Relaxed structures from a DFT study of C on Si's site near the interface of nitrided SiO2 on 4H-SiC(11-20)

They can include metastable forms and reference structures, such as a clean host or a free molecule. Learned potentials proposed many of the starting structures, and made any amorphous part.

A periodic cell (C69H4N12O60Si106, charge +1, net moment 1 μB), relaxed in r2SCAN:
251
Lattice="10.6618 0 0 0 10.0772 0 0.2082 1.0451 27.3764" pbc="T T T"
C 2.72 2.138 0.547
Si 2.661 0.184 0.58
Si 0.935 2.9 0.62
Si 8.076 0.275 0.726
Si 6.192 7.795 0.663
C 6.334 9.65 0.703
Si 6.28 2.777 0.771
Si 4.602 5.242 0.757
Si 9.916 5.445 0.766
Si 0.953 7.91 0.781
N 7.877 2.044 0.924
N 6.22 4.533 0.882
N 0.841 4.676 0.868
N 4.62 7.007 0.879
N 1.032 9.642 0.861
N 9.971 7.287 1.136
C 0.034 2.119 2.128
C 8.907 4.657 2.127
C 3.636 9.649 2.114
Si 0.126 0.239 2.191
Si 5.397 0.236 2.194
C 5.351 2.112 2.238
Si 3.587 2.733 2.189
Si 8.908 2.743 2.169
C 3.585 4.63 2.205
Si 7.127 5.23 2.199
Si 1.827 5.274 2.198
C 6.981 7.074 2.16
C 1.88 7.16 2.203
Si 3.662 7.743 2.192
C 9.056 9.46 2.198
C 9.44 7.934 2.28
C 9.759 7.27 3.591
Si 2.748 0.223 3.711
Si 8.092 0.183 3.745
C 2.697 2.119 3.716
C 8.077 2.105 3.733
Si 0.92 2.753 3.723
C 0.927 4.657 3.736
Si 9.809 5.288 3.687
Si 1.008 7.819 3.739
Si 6.273 7.784 3.742
C 6.299 9.668 3.724
Si 6.271 2.729 3.761
C 6.274 4.619 3.764
Si 4.488 5.253 3.76
C 4.492 7.158 3.765
C 0.965 9.693 3.75
C 8.941 4.666 5.245
Si 0.072 0.243 5.296
Si 5.404 0.229 5.277
C 0.056 2.134 5.27
C 5.382 2.119 5.286
Si 3.601 2.744 5.276
Si 8.944 2.754 5.276
C 3.596 4.633 5.284
Si 1.819 5.262 5.286
Si 7.156 5.272 5.284
C 1.819 7.162 5.277
C 7.168 7.167 5.263
Si 3.613 7.793 5.29
Si 8.925 7.822 5.254
C 3.623 9.679 5.26
C 8.955 9.69 5.29
C 2.718 2.129 6.816
C 8.053 2.143 6.816
Si 0.944 2.755 6.822
Si 6.27 2.757 6.823
C 0.938 4.643 6.818
C 6.272 4.646 6.819
Si 4.493 5.271 6.825
Si 9.828 5.278 6.807
C 4.497 7.168 6.819
C 9.831 7.172 6.772
Si 0.942 7.798 6.821
Si 6.277 7.795 6.814
C 0.953 9.684 6.826
C 6.283 9.682 6.811
Si 2.729 10.315 6.819
Si 8.057 10.324 6.827
C 8.939 4.649 8.344
C 1.835 7.171 8.342
C 7.169 7.172 8.337
Si 8.943 7.797 8.338
C 5.384 2.135 8.35
C 10.716 2.132 8.354
Si 3.607 2.756 8.367
Si 8.94 2.76 8.367
C 3.606 4.645 8.356
Si 1.829 5.275 8.361
Si 7.163 5.279 8.359
Si 3.613 7.797 8.365
C 3.614 9.685 8.355
C 8.948 9.686 8.353
Si 5.391 10.318 8.354
Si 10.724 10.317 8.377
C 2.715 2.134 9.909
C 8.047 2.136 9.902
Si 0.936 2.753 9.906
Si 6.269 2.762 9.892
C 0.939 4.642 9.891
C 6.275 4.651 9.892
Si 4.499 5.279 9.897
Si 9.825 5.274 9.895
C 4.51 7.177 9.896
C 9.839 7.17 9.867
Si 0.956 7.794 9.889
Si 6.287 7.8 9.884
C 0.951 9.683 9.919
C 6.282 9.687 9.877
Si 2.727 10.315 9.912
Si 8.06 10.318 9.901
C 5.386 2.148 11.419
C 10.708 2.128 11.438
C 8.926 4.641 11.438
C 3.621 4.656 11.43
Si 1.835 5.267 11.429
Si 7.153 5.286 11.437
C 1.851 7.174 11.406
C 7.179 7.182 11.408
Si 3.632 7.799 11.448
Si 8.966 7.799 11.417
C 8.944 9.691 11.436
Si 5.402 10.323 11.416
Si 8.924 2.747 11.462
Si 3.596 2.764 11.459
C 3.615 9.695 11.452
Si 10.722 10.308 11.479
C 9.89 7.171 12.945
C 2.671 2.145 13.038
C 8.024 2.128 13.036
Si 0.895 2.722 13.012
Si 6.255 2.772 12.98
C 0.933 4.625 12.972
C 6.269 4.662 13.012
Si 4.484 5.29 12.997
Si 9.846 5.284 12.958
C 4.555 7.173 13.009
Si 0.998 7.789 12.969
Si 6.321 7.799 12.973
C 6.297 9.693 12.952
Si 2.71 10.338 13.008
Si 8.074 10.3 13.011
C 0.955 9.677 13.075
N 2.016 7.106 14.23
N 10.578 2.005 14.322
N 5.228 2.143 14.253
N 3.494 4.627 14.308
N 7.327 7.139 14.267
N 9.014 9.58 14.342
Si 1.884 5.372 14.41
Si 8.939 7.819 14.431
Si 5.355 10.457 14.378
Si 8.995 2.767 14.539
Si 3.648 2.875 14.474
C 9.001 4.671 14.546
Si 7.243 5.381 14.467
Si 3.591 7.822 14.479
C 3.656 9.688 14.482
Si 10.602 10.329 14.568
H 3.145 10.042 15.388
O 6.36 10.124 15.588
O 0.92 5.156 15.726
O 9.651 7.116 15.737
H 8.411 2.268 15.802
O 6.461 4.935 15.808
Si 9.982 5.506 15.921
O 4.181 7.314 15.903
O 3.152 2.522 16
O 0.44 9.893 16.083
O 4.154 4.688 17.123
Si 5.737 5.055 17.232
Si 6.389 10.023 17.173
Si 3.333 3.329 17.418
O 9.541 5.078 17.418
Si 4.631 7.598 17.428
O 5.123 9.125 17.612
O 7.764 9.344 17.615
Si 0.524 9.98 17.72
O 6.399 1.418 17.787
O 5.837 6.572 17.767
O 0.375 1.457 18.106
O 1.891 3.589 18.068
O 6.406 4.006 18.255
O 1.95 9.451 18.275
O 4.214 2.52 18.523
O 3.414 7.342 18.459
O 10.074 9.159 18.584
Si 5.824 2.576 18.727
Si 0.932 2.671 18.995
Si 9.869 5.036 19.001
Si 8.522 9.298 19.034
O 0.434 6.049 19.34
Si 2.743 8.518 19.341
O 10.313 3.546 19.445
O 7.888 8.04 19.826
O 8.615 5.505 19.927
O 8.265 10.605 19.972
O 3.95 9.319 20.058
O 1.809 2.156 20.25
O 6.303 2.344 20.239
O 1.789 7.922 20.51
Si 0.664 6.801 20.76
Si 8.436 6.877 20.791
Si 7.202 1.223 20.986
O 9.904 7.409 21.26
Si 4.555 9.787 21.474
O 6.139 10.163 21.481
Si 2.341 1.837 21.721
O 3.733 1.045 21.841
O 1.045 5.736 21.932
O 7.476 6.643 22.066
O 8.045 1.985 22.154
O 1.161 0.974 22.439
O 4.272 8.588 22.532
O 2.625 3.172 22.604
O 9.684 4.147 22.686
O 7.008 4.24 22.998
Si 8.332 3.298 23.07
Si 0.196 5.177 23.194
Si 6.851 5.82 23.324
O 5.312 6.324 23.588
Si 4.905 7.893 23.837
O 10.22 6.383 24.043
Si 1.001 10.847 24.029
O 6.334 8.596 24.057
Si 2.315 3.381 24.174
O 1.226 4.551 24.268
O 10.111 10.73 24.395
O 1.872 9.582 24.499
O 8.603 2.812 24.609
O 7.706 6.032 24.704
O 1.636 2.05 24.799
O 8.871 8.337 24.964
O 7.529 10.573 25.041
O 3.616 3.701 25.069
Si 9.102 6.748 25.118
O 3.954 8.198 25.136
Si 8.898 1.339 25.189
Si 7.407 8.978 25.162
Si 2.799 9.163 25.743
Si 4.058 3.964 26.59
O 9.526 6.367 26.646
O 6.93 8.386 26.59
O 3.373 10.461 26.608
O 9.222 1.24 26.778
O 5.6 3.414 26.822
H 0.386 3.65 26.767
O 4.131 5.591 26.82
O 1.784 8.392 26.774
H 6.054 11.084 27.176

A periodic cell (C69H4N12O60Si106, charge +2), relaxed in r2SCAN:
251
Lattice="10.6618 0 0 0 10.0772 0 0.2082 1.0451 27.3764" pbc="T T T"
C 2.701 2.143 0.545
Si 2.606 0.165 0.576
Si 0.912 2.897 0.611
Si 8.035 0.32 0.727
Si 9.88 5.459 0.716
Si 6.306 7.814 0.725
C 6.307 9.676 0.702
Si 6.281 2.834 0.767
Si 4.623 5.286 0.767
Si 0.838 7.879 0.802
N 7.855 2.091 0.924
N 6.24 4.598 0.907
N 0.82 4.671 0.863
N 0.978 9.623 0.865
N 4.727 7.027 0.955
N 9.875 7.223 1.08
C 10.673 2.108 2.128
C 8.925 4.643 2.126
C 3.611 9.667 2.114
Si 0.047 0.207 2.179
Si 5.374 0.262 2.181
C 5.338 2.147 2.236
Si 3.567 2.75 2.171
Si 8.901 2.759 2.161
C 3.578 4.649 2.206
Si 1.809 5.295 2.171
Si 7.198 5.31 2.19
C 1.874 7.17 2.194
C 7.41 7.23 2.173
Si 3.665 7.763 2.183
C 8.997 7.791 2.244
C 8.965 9.504 2.183
C 9.737 7.249 3.605
Si 2.719 0.226 3.693
Si 8.071 0.209 3.719
C 2.684 2.127 3.714
C 8.063 2.127 3.738
Si 0.898 2.756 3.698
Si 6.266 2.767 3.74
C 0.918 4.658 3.734
C 6.287 4.67 3.748
Si 4.49 5.283 3.738
Si 9.794 5.309 3.678
C 4.537 7.181 3.749
Si 0.935 7.811 3.712
Si 6.339 7.81 3.716
C 0.937 9.694 3.745
C 6.278 9.694 3.723
Si 8.938 7.818 5.246
Si 0.063 0.245 5.28
Si 5.394 0.245 5.263
C 0.049 2.138 5.271
C 5.378 2.141 5.279
Si 3.59 2.758 5.255
Si 8.933 2.764 5.266
C 3.602 4.648 5.278
C 8.94 4.661 5.254
Si 1.816 5.279 5.261
Si 7.157 5.294 5.275
C 1.821 7.173 5.256
C 7.172 7.183 5.276
Si 3.622 7.804 5.267
C 3.611 9.691 5.254
C 8.942 9.694 5.279
C 2.72 2.136 6.814
C 8.051 2.144 6.821
Si 0.938 2.762 6.806
Si 6.266 2.768 6.81
C 0.946 4.647 6.815
C 6.277 4.654 6.819
Si 4.491 5.282 6.811
Si 9.828 5.284 6.794
C 4.498 7.176 6.815
C 9.84 7.175 6.778
Si 0.956 7.803 6.808
Si 6.281 7.808 6.81
C 0.949 9.688 6.823
C 6.277 9.693 6.806
Si 2.729 10.321 6.81
Si 8.058 10.328 6.817
C 8.95 4.65 8.347
C 1.845 7.172 8.341
C 7.176 7.176 8.338
Si 8.956 7.801 8.34
C 5.39 2.139 8.351
C 10.723 2.134 8.357
Si 3.606 2.762 8.358
Si 8.94 2.764 8.358
C 3.616 4.649 8.355
Si 1.833 5.279 8.35
Si 7.165 5.286 8.351
Si 3.624 7.803 8.365
C 3.616 9.69 8.354
C 8.952 9.687 8.351
Si 0.07 10.32 8.375
Si 5.397 10.325 8.352
C 2.728 2.135 9.91
C 8.058 2.135 9.905
Si 0.942 2.755 9.902
Si 6.274 2.766 9.888
C 0.955 4.642 9.892
C 6.289 4.652 9.892
Si 4.506 5.282 9.894
Si 9.833 5.274 9.893
C 4.521 7.177 9.898
C 9.851 7.169 9.87
Si 0.97 7.797 9.895
Si 6.302 7.803 9.889
C 0.959 9.684 9.92
C 6.291 9.688 9.876
Si 2.739 10.318 9.917
Si 8.07 10.321 9.905
C 5.402 2.146 11.42
C 10.725 2.127 11.442
C 8.945 4.64 11.441
C 3.639 4.656 11.431
Si 1.847 5.265 11.432
Si 7.164 5.283 11.44
C 1.866 7.17 11.409
C 7.195 7.178 11.411
Si 8.984 7.798 11.429
C 8.961 9.687 11.435
Si 5.417 10.325 11.424
Si 8.936 2.746 11.464
Si 3.607 2.764 11.461
Si 3.651 7.799 11.46
C 3.627 9.694 11.456
Si 10.739 10.309 11.491
C 9.909 7.167 12.948
C 2.692 2.145 13.038
C 8.044 2.124 13.038
Si 0.913 2.719 13.02
Si 6.27 2.769 12.985
C 0.953 4.624 12.977
C 6.288 4.658 13.014
Si 4.5 5.287 13.004
Si 9.861 5.278 12.966
C 4.572 7.17 13.014
Si 1.017 7.789 12.985
Si 6.341 7.796 12.985
C 6.315 9.688 12.951
Si 2.729 10.339 13.021
Si 8.089 10.3 13.023
C 0.971 9.674 13.079
N 2.039 7.102 14.232
N 10.598 2 14.325
N 5.248 2.137 14.254
N 3.512 4.623 14.307
N 7.348 7.132 14.27
N 9.039 9.572 14.338
Si 1.904 5.367 14.423
Si 5.376 10.453 14.391
Si 9.015 2.764 14.547
Si 3.667 2.871 14.486
C 9.02 4.665 14.549
Si 7.258 5.371 14.481
Si 3.614 7.819 14.497
Si 8.956 7.811 14.451
C 3.675 9.685 14.488
Si 10.628 10.328 14.592
H 3.174 10.037 15.402
O 6.387 10.098 15.582
O 0.937 5.151 15.729
O 9.675 7.107 15.743
H 8.427 2.249 15.802
O 6.472 4.922 15.811
Si 9.999 5.495 15.939
O 4.205 7.305 15.907
O 3.158 2.514 15.997
O 0.461 9.879 16.091
O 4.165 4.669 17.115
Si 5.747 5.036 17.244
Si 6.41 10.008 17.178
Si 3.339 3.315 17.428
O 9.537 5.055 17.416
Si 4.647 7.585 17.445
O 5.141 9.113 17.609
O 7.789 9.334 17.604
Si 0.544 9.963 17.742
O 6.408 1.413 17.759
O 5.853 6.555 17.768
O 0.395 1.443 18.105
O 1.895 3.576 18.067
O 6.414 3.984 18.259
O 1.969 9.429 18.282
O 4.221 2.496 18.516
O 3.423 7.322 18.457
O 10.087 9.14 18.585
Si 5.831 2.55 18.729
Si 0.939 2.659 19.006
Si 9.86 5.014 19.009
Si 8.533 9.274 19.037
O 0.421 6.034 19.328
O 10.309 3.523 19.437
Si 2.751 8.488 19.358
O 7.888 8.008 19.801
O 8.601 5.478 19.924
O 8.264 10.576 19.972
O 3.965 9.27 20.077
O 6.299 2.298 20.234
O 1.815 2.151 20.258
O 1.783 7.891 20.509
Si 0.652 6.774 20.758
Si 8.421 6.855 20.788
Si 7.199 1.184 20.994
O 9.891 7.386 21.251
Si 4.555 9.76 21.496
O 6.143 10.122 21.491
Si 2.352 1.828 21.732
O 3.743 1.032 21.823
O 1.029 5.693 21.912
O 7.444 6.635 22.051
O 8.032 1.956 22.155
O 1.172 0.97 22.452
O 2.648 3.162 22.61
O 4.255 8.589 22.575
O 9.662 4.112 22.659
O 6.981 4.225 22.96
Si 8.303 3.282 23.057
Si 10.835 5.137 23.174
Si 6.817 5.802 23.306
O 5.281 6.307 23.583
Si 4.872 7.87 23.877
O 10.19 6.348 24.004
Si 1.004 10.842 24.043
O 6.298 8.563 24.133
Si 2.318 3.374 24.175
O 1.192 4.51 24.255
O 10.113 10.759 24.411
O 1.836 9.553 24.512
O 8.558 2.813 24.602
O 7.675 6.002 24.683
O 1.679 2.028 24.811
O 8.87 8.293 24.952
O 7.538 10.546 25.037
O 3.603 3.748 25.075
Si 9.081 6.698 25.094
Si 8.881 1.349 25.191
O 3.9 8.152 25.169
Si 7.42 8.954 25.185
Si 2.741 9.121 25.768
Si 4.044 4.001 26.595
O 9.503 6.249 26.604
O 7.001 8.391 26.645
O 3.328 10.421 26.63
O 9.187 1.285 26.784
O 5.593 3.472 26.831
H 0.365 3.638 26.761
O 4.13 5.628 26.846
O 1.714 8.369 26.799
H 5.993 11.041 27.169

A periodic cell (C69H4N12O60Si106, charge +1, net moment 1 μB), relaxed in HSE06:
251
Lattice="10.6618 0 0 0 10.0772 0 0.2082 1.0451 27.3764" pbc="T T T"
Si 2.622 0.181 0.598
C 2.707 2.153 0.565
Si 0.916 2.897 0.647
Si 7.99 0.394 0.692
Si 6.232 7.853 0.687
C 6.279 9.713 0.689
Si 6.27 2.858 0.794
Si 4.625 5.283 0.794
Si 9.876 5.41 0.763
Si 0.882 7.919 0.841
N 7.856 2.133 0.927
N 6.251 4.617 0.91
N 0.818 4.687 0.881
N 4.704 7.034 0.947
N 0.991 9.641 0.868
N 9.818 7.3 1.147
C 8.805 7.954 1.801
C 10.677 2.095 2.141
C 7.431 7.277 2.081
C 8.934 9.494 2.088
C 3.615 9.662 2.118
Si 0.049 0.196 2.186
Si 5.368 0.274 2.199
C 5.345 2.154 2.246
Si 3.578 2.749 2.204
Si 8.909 2.752 2.196
C 3.589 4.65 2.218
C 8.94 4.649 2.169
Si 1.817 5.27 2.215
Si 7.217 5.317 2.193
C 1.865 7.154 2.211
Si 3.667 7.759 2.204
Si 2.724 0.212 3.71
Si 8.061 0.181 3.719
C 2.701 2.104 3.722
C 8.075 2.1 3.74
Si 0.926 2.719 3.732
C 6.312 4.684 3.741
C 4.564 7.176 3.742
Si 6.36 7.819 3.718
C 0.935 9.671 3.741
C 6.281 9.689 3.718
Si 6.285 2.763 3.755
C 0.962 4.606 3.752
Si 9.852 5.223 3.773
Si 4.513 5.273 3.76
Si 1.006 7.787 3.781
C 9.976 7.065 3.958
Si 0.068 0.219 5.292
Si 5.402 0.238 5.273
C 0.059 2.109 5.277
C 5.396 2.134 5.277
Si 3.612 2.741 5.274
Si 8.945 2.72 5.297
C 3.628 4.631 5.283
C 8.943 4.606 5.286
Si 1.851 5.252 5.291
Si 7.182 5.271 5.294
C 1.895 7.153 5.292
C 7.197 7.167 5.262
Si 3.666 7.791 5.292
Si 8.96 7.788 5.318
C 3.625 9.678 5.254
C 8.953 9.666 5.263
C 2.729 2.12 6.811
C 8.055 2.114 6.826
Si 0.953 2.74 6.819
Si 6.283 2.75 6.823
C 0.958 4.629 6.817
C 6.291 4.639 6.819
Si 4.515 5.264 6.826
Si 9.845 5.254 6.825
C 4.53 7.161 6.823
C 9.859 7.151 6.833
Si 0.976 7.778 6.825
Si 6.297 7.789 6.812
C 0.959 9.667 6.82
C 6.286 9.675 6.801
Si 2.734 10.304 6.812
Si 8.061 10.303 6.818
C 0.064 2.117 8.349
C 5.391 2.125 8.344
C 1.859 7.157 8.347
C 7.19 7.162 8.335
C 3.623 9.676 8.347
C 8.957 9.671 8.346
Si 5.398 10.309 8.346
Si 3.617 2.746 8.361
Si 8.949 2.741 8.367
C 3.621 4.635 8.351
C 8.953 4.629 8.354
Si 1.846 5.263 8.359
Si 7.181 5.268 8.359
Si 3.632 7.786 8.362
Si 8.963 7.783 8.364
Si 0.071 10.301 8.37
C 2.724 2.122 9.899
C 8.054 2.121 9.898
Si 0.945 2.74 9.897
Si 6.279 2.751 9.883
C 0.952 4.629 9.885
C 6.287 4.639 9.886
Si 4.513 5.269 9.89
Si 9.838 5.26 9.898
C 4.527 7.165 9.892
C 9.857 7.155 9.882
Si 0.972 7.781 9.886
Si 6.301 7.788 9.876
C 0.961 9.67 9.912
C 6.292 9.676 9.867
Si 2.736 10.304 9.901
Si 8.068 10.306 9.892
C 5.393 2.136 11.406
C 10.714 2.115 11.425
Si 3.604 2.753 11.447
C 3.631 4.645 11.419
C 8.935 4.628 11.434
Si 1.846 5.255 11.42
Si 7.164 5.274 11.43
C 1.866 7.162 11.399
C 7.193 7.17 11.397
Si 3.646 7.787 11.44
Si 8.979 7.787 11.416
C 3.625 9.684 11.439
C 8.954 9.679 11.425
Si 5.411 10.313 11.403
Si 8.931 2.733 11.454
Si 10.73 10.296 11.469
Si 9.855 5.273 12.947
C 9.905 7.159 12.937
C 6.308 9.682 12.937
C 2.676 2.134 13.02
C 8.03 2.116 13.024
Si 0.9 2.709 12.994
Si 6.261 2.76 12.964
C 0.94 4.613 12.957
C 6.277 4.65 13.001
Si 4.492 5.279 12.982
C 4.568 7.162 13
Si 1.01 7.778 12.955
Si 6.334 7.787 12.958
Si 2.718 10.327 12.988
Si 8.085 10.289 12.996
C 0.963 9.667 13.064
N 5.229 2.131 14.231
N 2.029 7.094 14.21
N 7.341 7.128 14.245
N 10.582 1.993 14.3
N 3.498 4.616 14.285
N 9.024 9.569 14.325
Si 1.891 5.363 14.389
Si 8.95 7.808 14.411
Si 5.358 10.448 14.356
Si 9.004 2.758 14.519
Si 3.652 2.866 14.451
C 9.009 4.662 14.533
Si 7.253 5.374 14.451
Si 3.598 7.814 14.463
C 3.661 9.678 14.459
Si 10.608 10.322 14.555
H 3.152 10.035 15.364
O 6.346 10.112 15.576
O 0.924 5.156 15.702
O 9.656 7.11 15.719
H 8.427 2.26 15.784
O 6.469 4.944 15.795
Si 9.99 5.504 15.902
O 4.168 7.321 15.898
O 3.152 2.524 15.977
O 0.438 9.907 16.079
O 4.154 4.683 17.095
Si 5.732 5.055 17.211
Si 6.371 10.02 17.161
Si 3.329 3.33 17.391
O 9.552 5.093 17.403
Si 4.619 7.596 17.422
O 5.112 9.121 17.609
O 7.744 9.349 17.613
Si 0.522 9.983 17.715
O 6.383 1.418 17.762
O 5.821 6.567 17.755
O 0.403 1.456 18.118
O 1.893 3.591 18.053
O 6.395 4.003 18.233
O 1.931 9.426 18.28
O 4.204 2.52 18.495
O 3.41 7.337 18.459
O 10.055 9.183 18.571
Si 5.809 2.575 18.7
Si 0.936 2.687 18.992
Si 9.861 5.041 18.986
Si 8.507 9.309 19.025
Si 2.729 8.501 19.345
O 10.302 3.549 19.416
O 0.425 6.041 19.35
O 7.89 8.046 19.816
O 8.604 5.512 19.906
O 8.239 10.607 19.969
O 3.93 9.299 20.073
O 6.274 2.338 20.212
O 1.795 2.213 20.273
O 1.777 7.904 20.514
Si 0.648 6.79 20.768
Si 8.421 6.879 20.776
Si 7.171 1.228 20.97
O 9.886 7.396 21.263
Si 4.532 9.796 21.478
O 6.115 10.17 21.478
Si 2.341 1.87 21.731
O 3.722 1.064 21.815
O 1.022 5.734 21.947
O 7.445 6.657 22.042
O 8.004 2.01 22.131
O 1.168 1.006 22.457
O 2.653 3.187 22.629
O 4.237 8.63 22.565
O 9.637 4.167 22.672
Si 8.28 3.324 23.041
O 6.96 4.268 22.967
Si 10.822 5.171 23.196
Si 6.808 5.846 23.3
O 5.272 6.351 23.572
Si 4.847 7.908 23.863
Si 0.991 10.874 24.042
O 10.196 6.367 24.063
O 6.273 8.599 24.115
Si 2.314 3.396 24.19
O 1.175 4.518 24.262
O 10.098 10.799 24.399
O 1.798 9.577 24.529
O 8.533 2.842 24.579
O 7.666 6.046 24.68
O 1.673 2.048 24.814
O 8.847 8.33 24.959
O 7.519 10.578 25
O 3.588 3.77 25.102
Si 9.063 6.738 25.116
Si 8.857 1.382 25.164
O 3.869 8.186 25.152
Si 7.392 8.991 25.163
Si 2.715 9.148 25.774
Si 4.042 4.017 26.621
O 9.471 6.341 26.65
O 6.959 8.439 26.618
O 3.315 10.434 26.636
O 9.146 1.322 26.756
O 5.592 3.493 26.848
H 0.38 3.659 26.785
O 1.68 8.402 26.812
O 4.135 5.64 26.863
H 5.94 11.099 27.178
